Relaxed structures from a DFT study of interstitial F in amorphous In-Ga-Zn oxide (In:Ga:Zn = 1:1:4)

They can include metastable forms and reference structures, such as a clean host or a free molecule. Learned potentials proposed many of the starting structures, and made any amorphous part.

A periodic cell (FGa12In12O84Zn48, charge -1), relaxed in r2SCAN:
157
Lattice="12.5209 0 0 0 12.5209 0 0 0 12.5209" pbc="T T T"
Ga 7.451 7.6 0.238
O 8.685 8.957 0.197
Zn 7.747 10.598 0.226
Zn 11.2 2.08 0.261
Zn 11.939 8.082 0.292
O 3.068 3.612 0.377
In 9.835 5.349 0.575
O 5.831 8.413 0.598
O 5.301 1.016 0.686
Ga 3.706 1.903 0.789
O 8.463 3.694 0.808
O 0.435 2.645 1.123
In 2.136 9.413 1.074
In 1.086 0.515 1.304
O 0.838 5.409 1.329
O 7.999 6.312 1.445
F 10.805 7.026 1.422
In 6.622 4.489 1.868
O 11.103 11.328 1.928
O 0.196 8.79 1.974
O 2.051 11.274 1.98
O 7.536 11.257 2.048
In 9.354 12.457 2.012
Zn 6.36 0.332 2.117
O 10.512 1.675 2.054
Ga 12.417 4.122 2.2
O 2.937 7.975 2.346
O 2.903 1.377 2.385
In 4.963 8.016 2.446
Zn 9.08 2.959 2.549
O 10.639 4.522 2.497
Zn 1.2 6.953 2.458
O 5.515 6.048 2.901
Ga 11.487 9.835 2.87
O 7.938 1.231 2.967
O 5.067 3.384 3.076
Zn 3.302 12.014 3.2
Zn 7.603 6.706 3.332
Zn 7.967 9.937 3.394
O 0.499 0.669 3.478
O 6.722 8.424 3.519
O 9.816 9.356 3.49
O 7.977 4.38 3.58
O 5.088 0.151 3.695
Zn 11.474 1.779 3.849
Zn 1.88 2.168 3.777
O 0.408 3.397 3.843
Zn 4.418 5.017 4.106
Ga 4.995 1.958 4.176
Zn 9.877 5.171 4.156
O 0.419 6.672 4.18
O 12.457 10.156 4.418
Ga 0.66 11.795 4.706
O 9.968 2.331 4.839
O 8.882 6.748 4.784
Zn 8.339 1.299 4.853
O 4.651 9.726 4.856
Zn 10.019 8.286 4.977
Zn 0.291 8.358 5.119
Zn 5.636 11.4 5.138
O 2.49 11.713 5.083
O 3.366 2.099 5.23
Zn 7.01 4.082 5.234
O 2.733 4.967 5.194
O 7.385 10.53 5.209
O 6.461 2.16 5.313
In 0.483 4.915 5.295
Zn 6.261 8.798 5.434
O 10.968 4.947 5.814
O 5.438 5.05 5.796
Zn 3.097 9.863 5.934
O 12.199 0.095 6.029
O 1.841 8.452 6.239
Ga 2.837 3.498 6.36
Zn 2.558 6.654 6.386
O 11.232 8.064 6.353
Zn 3.26 0.391 6.452
Zn 9.964 3.391 6.453
Zn 8.322 6.369 6.623
O 5.174 0.058 6.734
O 8.221 0.562 6.695
O 0.989 3.154 6.72
O 8.235 4.431 6.675
O 6.775 7.624 6.902
Zn 8.207 11.072 6.874
Ga 6.519 1.304 6.992
O 0.926 5.878 7.233
Ga 5.512 6.204 7.207
O 10.017 10.546 7.268
Zn 0.442 1.401 7.35
O 4.017 7.167 7.447
Ga 11.588 11.45 7.378
In 11.286 6.276 7.495
O 0.447 10.396 7.801
O 3.54 10.452 7.814
Zn 0.833 8.494 7.974
O 2.233 0.76 8.052
O 3.233 3.821 8.085
O 6.756 10.6 8.148
Zn 9.624 0.846 8.221
O 9.748 2.726 8.226
O 9.342 6.781 8.189
Zn 10.196 8.817 8.239
O 6.398 2.468 8.324
Zn 7.86 3.746 8.465
Zn 5.062 11.478 8.497
O 11.669 0.456 8.56
Zn 6.956 8.653 8.631
Zn 1.958 11.312 8.554
Zn 3.78 8.672 8.672
In 1.203 4.338 8.761
O 6.069 5.385 8.763
Zn 5.028 3.728 8.852
O 11.636 4.828 9.008
O 11.805 7.832 9.017
O 2.059 8.455 9.523
O 8.701 9.081 9.541
O 8.973 12.227 9.565
O 5.369 8.52 9.792
Zn 7.774 10.805 9.844
In 2.91 1.624 9.974
Zn 8.748 6.267 9.971
O 4.352 12.511 10.048
In 10.482 3.516 10.088
O 1.072 2.678 10.195
O 8.528 4.294 10.225
Zn 5.623 6.599 10.32
Zn 12.396 0.455 10.394
Zn 11.929 6.384 10.383
O 1.313 11.457 10.383
O 4.356 3.016 10.505
O 1.177 5.526 10.603
Zn 0.753 9.547 10.618
Zn 2.375 7.085 10.916
O 10.477 1.669 10.997
Ga 8.931 0.678 11.093
O 3.976 6.064 11.133
O 7.334 6.837 11.109
Zn 9.74 8.646 11.134
O 7.364 1.544 11.246
O 10.261 6.671 11.33
O 6.511 11.019 11.334
Zn 5.8 0.424 11.362
Zn 3.021 11.651 11.419
Zn 5.235 9.459 11.538
O 11.449 9.567 11.531
Zn 7.444 3.407 11.646
Ga 4.278 4.386 11.759
O 11.293 4.089 12.031
O 2.604 0.918 12.126
In 1.057 4.023 12.101
O 1.24 8.185 12.087
O 3.548 10.051 12.197
O 12.221 0.248 12.316
O 5.939 4.316 12.469
Zn 11.111 11.18 12.47
O 9.254 11.989 12.459

A periodic cell (FGa12In12O84Zn48, charge -1), relaxed in HSE06:
157
Lattice="12.5209 0 0 0 12.5209 0 0 0 12.5209" pbc="T T T"
Ga 7.466 7.584 0.206
O 8.684 8.945 0.17
Zn 7.758 10.589 0.233
Zn 11.211 2.085 0.256
Zn 11.955 8.119 0.318
O 3.071 3.604 0.366
In 9.846 5.346 0.568
O 5.85 8.397 0.572
O 5.295 1.009 0.697
Ga 3.708 1.903 0.798
O 8.471 3.712 0.792
O 0.438 2.651 1.118
In 2.149 9.428 1.096
In 1.095 0.527 1.302
O 0.859 5.405 1.33
O 8.006 6.312 1.43
F 10.827 7.017 1.401
In 6.628 4.49 1.859
O 11.069 11.318 1.948
O 10.504 1.672 2.042
O 0.205 8.808 2
O 2.047 11.289 1.975
O 7.547 11.254 2.049
In 9.347 12.461 2.003
Zn 6.356 0.321 2.13
Ga 12.422 4.13 2.19
O 2.959 7.986 2.341
O 2.894 1.384 2.387
In 4.975 7.976 2.382
Zn 9.069 2.95 2.518
O 10.646 4.522 2.484
Zn 1.217 6.956 2.462
O 5.516 6.034 2.868
Ga 11.478 9.838 2.889
O 7.948 1.218 2.964
O 5.072 3.379 3.079
Zn 3.285 12.025 3.219
Zn 7.599 6.723 3.307
Zn 7.961 9.928 3.397
O 0.494 0.673 3.481
O 6.688 8.425 3.503
O 9.814 9.332 3.49
O 7.971 4.354 3.559
O 5.081 0.161 3.701
Zn 11.471 1.804 3.819
Zn 1.872 2.171 3.782
O 0.409 3.413 3.834
Zn 4.42 5.01 4.093
Ga 4.988 1.962 4.183
Zn 9.858 5.137 4.151
O 0.451 6.679 4.191
O 12.448 10.168 4.429
Ga 0.65 11.805 4.71
O 9.977 2.328 4.845
O 8.861 6.72 4.768
Zn 8.343 1.317 4.853
O 4.643 9.755 4.898
Zn 10.004 8.242 4.964
Zn 0.285 8.365 5.134
Zn 5.633 11.41 5.149
O 2.476 11.728 5.093
O 3.362 2.108 5.236
Zn 7.006 4.081 5.223
O 2.727 4.968 5.184
O 7.383 10.531 5.205
O 6.457 2.159 5.311
In 0.478 4.921 5.288
Zn 6.244 8.805 5.421
O 10.973 4.951 5.806
O 5.456 5.09 5.766
Zn 3.088 9.87 5.961
O 12.216 0.081 6.056
O 11.217 8.047 6.344
O 1.824 8.464 6.261
Ga 2.813 3.509 6.352
Zn 2.54 6.66 6.38
Zn 3.258 0.403 6.461
Zn 9.976 3.394 6.455
Zn 8.31 6.355 6.62
O 5.171 0.071 6.744
O 8.213 0.567 6.695
O 0.981 3.15 6.717
O 8.236 4.416 6.661
O 6.776 7.629 6.892
Zn 8.207 11.078 6.866
Ga 6.517 1.309 6.987
O 0.918 5.864 7.226
Ga 5.502 6.223 7.189
O 10.019 10.555 7.274
Zn 0.451 1.396 7.369
O 4.015 7.194 7.408
Ga 11.591 11.443 7.395
In 11.289 6.266 7.492
O 3.531 10.461 7.839
O 0.428 10.391 7.87
Zn 0.828 8.49 7.997
O 2.243 0.77 8.075
O 3.224 3.867 8.06
Zn 9.627 0.84 8.225
O 9.762 2.719 8.226
O 9.348 6.758 8.173
Zn 10.193 8.804 8.218
O 6.76 10.611 8.155
O 6.388 2.477 8.308
Zn 7.878 3.714 8.449
Zn 5.059 11.484 8.501
O 11.673 0.447 8.575
Zn 6.946 8.663 8.621
Zn 1.953 11.325 8.572
O 6.038 5.406 8.743
Zn 3.767 8.666 8.67
Zn 5.017 3.741 8.829
In 1.212 4.347 8.765
O 11.643 4.807 8.999
O 11.793 7.807 9.007
O 2.058 8.44 9.54
O 8.706 9.067 9.529
O 8.976 12.234 9.576
O 5.361 8.526 9.786
Zn 7.794 10.798 9.838
In 2.918 1.626 10
Zn 8.745 6.249 9.958
In 10.485 3.511 10.086
O 4.353 12.52 10.065
O 1.112 2.709 10.2
O 8.535 4.276 10.206
Zn 5.606 6.606 10.307
Zn 12.392 0.411 10.408
Zn 11.912 6.36 10.371
O 1.326 11.454 10.41
O 4.341 3.04 10.484
O 1.171 5.527 10.609
Zn 0.768 9.547 10.636
Zn 2.366 7.079 10.945
O 10.475 1.676 11
Ga 8.936 0.679 11.099
O 7.326 6.817 11.09
Zn 9.754 8.631 11.12
O 3.98 6.068 11.167
O 7.372 1.54 11.253
O 10.247 6.65 11.322
O 6.529 11.014 11.334
Zn 5.814 0.414 11.379
Zn 3.035 11.655 11.435
Zn 5.239 9.47 11.535
O 11.452 9.567 11.541
Zn 7.449 3.407 11.639
Ga 4.282 4.383 11.761
O 11.303 4.093 12.021
O 2.606 0.923 12.136
In 1.064 4.025 12.099
O 1.259 8.209 12.118
O 3.568 10.067 12.237
O 12.223 0.241 12.333
O 5.933 4.281 12.482
Zn 11.105 11.177 12.495
O 9.255 11.994 12.463

A periodic cell (Ga12In12O84Zn48), relaxed in r2SCAN:
156
Lattice="12.5209 0 0 0 12.5209 0 0 0 12.5209" pbc="T T T"
Zn 11.939 8.06 0.175
O 8.719 8.972 0.208
Zn 7.77 10.611 0.229
Zn 11.193 2.078 0.257
Ga 7.503 7.608 0.266
O 3.068 3.631 0.413
In 9.807 5.276 0.565
O 5.847 8.356 0.577
O 5.321 1.062 0.693
Ga 3.708 1.916 0.809
O 8.423 3.667 0.834
O 0.419 2.675 1.124
In 2.109 9.433 1.073
In 1.088 0.53 1.306
O 0.793 5.457 1.281
O 8.107 6.34 1.47
In 6.599 4.475 1.887
O 0.004 8.634 1.911
O 11.078 11.322 1.932
O 1.96 11.252 2.034
O 7.533 11.259 2.047
In 9.349 12.475 2.019
Zn 6.343 0.315 2.121
O 10.485 1.728 2.055
Ga 12.425 4.159 2.195
O 2.888 1.366 2.394
O 2.906 7.996 2.351
In 4.94 8.012 2.419
O 10.674 4.715 2.457
Zn 1.207 6.947 2.461
Zn 9.021 2.938 2.594
Ga 11.429 9.8 2.84
O 5.525 6.051 2.905
O 7.921 1.217 2.988
O 5.056 3.392 3.093
Zn 3.277 11.992 3.204
Zn 7.579 6.717 3.341
Zn 7.944 9.941 3.394
O 0.477 0.677 3.486
O 6.692 8.433 3.499
O 9.775 9.301 3.478
O 7.975 4.376 3.593
O 5.064 0.141 3.689
Zn 11.464 1.792 3.833
Zn 1.861 2.167 3.789
O 0.39 3.416 3.833
Zn 4.428 5.027 4.136
Ga 4.971 1.948 4.174
Zn 9.866 5.186 4.159
O 0.416 6.658 4.178
O 12.46 10.111 4.352
Ga 0.64 11.762 4.668
O 9.946 2.333 4.812
O 8.869 6.76 4.78
Zn 8.321 1.276 4.873
O 4.626 9.721 4.856
Zn 9.997 8.311 5.02
Zn 0.273 8.338 5.121
Zn 5.612 11.392 5.136
O 2.467 11.694 5.077
O 3.347 2.1 5.232
O 2.736 4.975 5.216
O 7.367 10.529 5.21
O 6.438 2.151 5.313
Zn 6.998 4.063 5.251
In 0.484 4.913 5.313
Zn 6.237 8.796 5.418
O 10.959 4.945 5.812
O 5.453 5.072 5.827
Zn 3.08 9.851 5.944
O 12.23 0.018 6.053
O 1.806 8.457 6.264
Zn 3.231 0.381 6.44
Zn 9.962 3.381 6.43
Ga 2.843 3.499 6.378
Zn 2.548 6.661 6.408
O 11.219 8.057 6.383
Zn 8.283 6.346 6.582
O 5.146 0.047 6.728
O 8.197 0.565 6.711
O 0.99 3.156 6.734
O 8.23 4.405 6.688
O 6.763 7.639 6.896
Zn 8.193 11.07 6.872
Ga 6.48 1.294 6.989
Ga 5.509 6.225 7.242
Zn 0.445 1.386 7.341
O 0.904 5.887 7.252
O 10.003 10.537 7.267
Ga 11.588 11.422 7.42
In 11.252 6.255 7.514
O 4.002 7.164 7.483
O 3.525 10.45 7.822
Zn 0.792 8.436 7.998
O 0.377 10.345 7.996
O 2.232 0.76 8.054
O 3.249 3.848 8.096
Zn 9.636 0.806 8.216
O 9.761 2.694 8.205
O 9.288 6.754 8.166
O 6.745 10.617 8.157
O 6.35 2.472 8.313
Zn 10.18 8.817 8.256
Zn 7.905 3.592 8.445
Zn 5.042 11.489 8.502
O 11.671 0.458 8.562
Zn 6.916 8.683 8.609
Zn 1.951 11.316 8.561
Zn 3.764 8.678 8.695
In 1.207 4.351 8.774
O 6.122 5.47 8.826
Zn 5.05 3.794 8.883
O 11.619 4.841 9.049
O 11.737 7.774 9.06
O 2.037 8.454 9.522
O 8.676 9.047 9.55
O 8.983 12.203 9.57
Zn 8.351 6.149 9.693
O 5.364 8.547 9.822
Zn 7.772 10.795 9.85
In 2.919 1.634 9.978
O 4.358 0.004 10.059
In 10.481 3.482 10.07
O 1.075 2.687 10.2
O 8.519 4.261 10.215
Zn 12.41 0.464 10.402
Zn 11.903 6.349 10.436
Zn 5.598 6.669 10.435
O 1.354 11.515 10.404
O 4.351 3.052 10.516
O 1.187 5.527 10.617
Zn 0.724 9.613 10.559
Zn 2.354 7.108 10.928
O 10.477 1.651 10.988
Ga 8.925 0.674 11.084
Zn 9.747 8.658 11.119
O 7.36 1.554 11.194
O 3.956 6.092 11.184
O 7.386 6.797 11.153
O 6.525 11.032 11.347
Zn 5.802 0.432 11.373
O 11.438 9.648 11.448
Zn 3.042 11.667 11.444
Zn 5.244 9.494 11.574
Zn 7.406 3.394 11.655
Ga 4.266 4.405 11.786
O 10.629 6.87 11.854
O 11.256 4.082 12.003
O 2.609 0.941 12.145
In 1.065 4.017 12.096
O 1.27 8.279 12.068
O 12.216 0.273 12.333
O 3.617 10.132 12.322
O 5.942 4.366 12.474
Zn 11.104 11.201 12.464
O 9.246 12.018 12.472

A periodic cell (Ga12In12O84Zn48), relaxed in HSE06:
156
Lattice="12.5209 0 0 0 12.5209 0 0 0 12.5209" pbc="T T T"
Ga 7.515 7.596 0.234
Zn 11.944 8.078 0.185
O 8.716 8.964 0.182
Zn 7.779 10.607 0.235
Zn 11.201 2.085 0.254
O 3.07 3.618 0.399
In 9.825 5.28 0.576
O 5.863 8.343 0.552
O 5.312 1.048 0.704
Ga 3.708 1.911 0.815
O 8.433 3.691 0.825
O 0.42 2.684 1.12
In 2.127 9.442 1.08
In 1.095 0.537 1.305
O 0.818 5.453 1.284
O 8.116 6.345 1.455
In 6.602 4.474 1.883
O 0.001 8.638 1.927
O 10.474 1.724 2.045
O 1.963 11.261 2.015
O 7.543 11.256 2.049
O 11.049 11.31 1.951
In 9.345 12.473 2.013
Zn 6.339 0.301 2.134
Ga 12.436 4.169 2.189
O 2.928 8.006 2.338
O 2.876 1.369 2.393
In 4.95 7.973 2.359
O 10.692 4.731 2.451
Zn 1.212 6.957 2.462
Zn 8.999 2.918 2.565
O 5.526 6.038 2.874
Ga 11.421 9.794 2.853
O 7.931 1.198 2.988
O 5.062 3.386 3.1
Zn 3.259 11.998 3.22
Zn 7.577 6.737 3.315
Zn 7.936 9.932 3.397
O 0.471 0.677 3.488
O 6.655 8.434 3.484
O 9.771 9.282 3.48
O 7.971 4.351 3.572
O 5.055 0.151 3.695
Zn 11.462 1.816 3.806
Zn 1.853 2.166 3.794
O 0.392 3.429 3.827
Zn 4.428 5.021 4.127
Ga 4.965 1.95 4.184
Zn 9.848 5.155 4.154
O 0.446 6.666 4.191
O 12.453 10.117 4.356
Ga 0.627 11.767 4.674
O 9.956 2.334 4.818
O 8.849 6.735 4.765
Zn 8.33 1.292 4.876
O 4.617 9.746 4.899
Zn 9.984 8.27 5.007
Zn 0.27 8.344 5.138
Zn 5.609 11.4 5.146
O 2.451 11.706 5.084
O 3.344 2.109 5.238
Zn 6.994 4.061 5.24
O 2.729 4.975 5.208
O 7.364 10.529 5.206
O 6.435 2.149 5.312
In 0.477 4.92 5.307
Zn 6.22 8.802 5.407
O 10.963 4.953 5.809
O 5.47 5.109 5.798
Zn 3.07 9.858 5.97
O 12.24 0.006 6.074
O 1.792 8.464 6.287
Zn 3.231 0.39 6.446
Zn 9.972 3.386 6.433
Ga 2.816 3.508 6.371
Zn 2.531 6.662 6.411
O 11.204 8.043 6.377
Zn 8.275 6.335 6.578
O 5.144 0.059 6.738
O 8.191 0.57 6.712
O 0.979 3.151 6.73
O 8.231 4.393 6.674
O 6.764 7.643 6.888
Zn 8.193 11.077 6.863
Ga 6.481 1.298 6.985
O 0.895 5.869 7.247
Ga 5.502 6.242 7.224
O 10.005 10.548 7.276
Zn 0.451 1.38 7.356
Ga 11.591 11.418 7.436
In 11.256 6.248 7.517
O 4.001 7.184 7.452
O 3.516 10.458 7.846
Zn 0.785 8.439 8.021
O 0.367 10.346 8.037
O 2.241 0.769 8.071
O 3.237 3.888 8.073
Zn 9.64 0.805 8.222
O 9.773 2.692 8.206
O 9.293 6.733 8.152
Zn 10.176 8.806 8.236
O 6.749 10.628 8.162
O 6.346 2.48 8.299
Zn 7.915 3.572 8.429
Zn 5.039 11.493 8.504
O 11.674 0.45 8.574
Zn 6.908 8.694 8.6
Zn 1.945 11.328 8.577
Zn 3.749 8.672 8.694
In 1.212 4.354 8.779
O 6.098 5.482 8.806
Zn 5.037 3.798 8.859
O 11.625 4.828 9.048
O 11.727 7.755 9.054
O 2.034 8.438 9.539
O 8.682 9.035 9.54
O 8.983 12.215 9.581
Zn 8.347 6.133 9.679
O 5.357 8.55 9.814
Zn 7.791 10.79 9.842
In 2.927 1.633 9.999
O 4.36 0.013 10.073
In 10.48 3.482 10.07
O 1.107 2.705 10.204
O 8.524 4.25 10.197
Zn 12.413 0.44 10.414
Zn 11.897 6.332 10.437
Zn 5.586 6.673 10.416
O 1.362 11.513 10.425
O 4.333 3.074 10.494
O 1.186 5.519 10.621
Zn 0.737 9.613 10.576
O 10.476 1.662 10.991
Zn 2.349 7.099 10.952
Ga 8.931 0.677 11.092
O 7.379 6.782 11.133
Zn 9.765 8.659 11.11
O 7.37 1.552 11.213
O 3.963 6.094 11.213
O 6.543 11.028 11.346
Zn 5.817 0.424 11.387
O 11.446 9.653 11.461
Zn 3.054 11.67 11.454
Zn 5.252 9.502 11.567
Zn 7.419 3.399 11.653
Ga 4.271 4.401 11.786
O 10.643 6.865 11.869
O 11.258 4.089 11.996
In 1.073 4.017 12.096
O 1.281 8.294 12.092
O 2.609 0.942 12.152
O 12.219 0.273 12.349
O 3.628 10.135 12.333
O 5.936 4.329 12.489
Zn 11.104 11.202 12.488
O 9.25 12.023 12.477
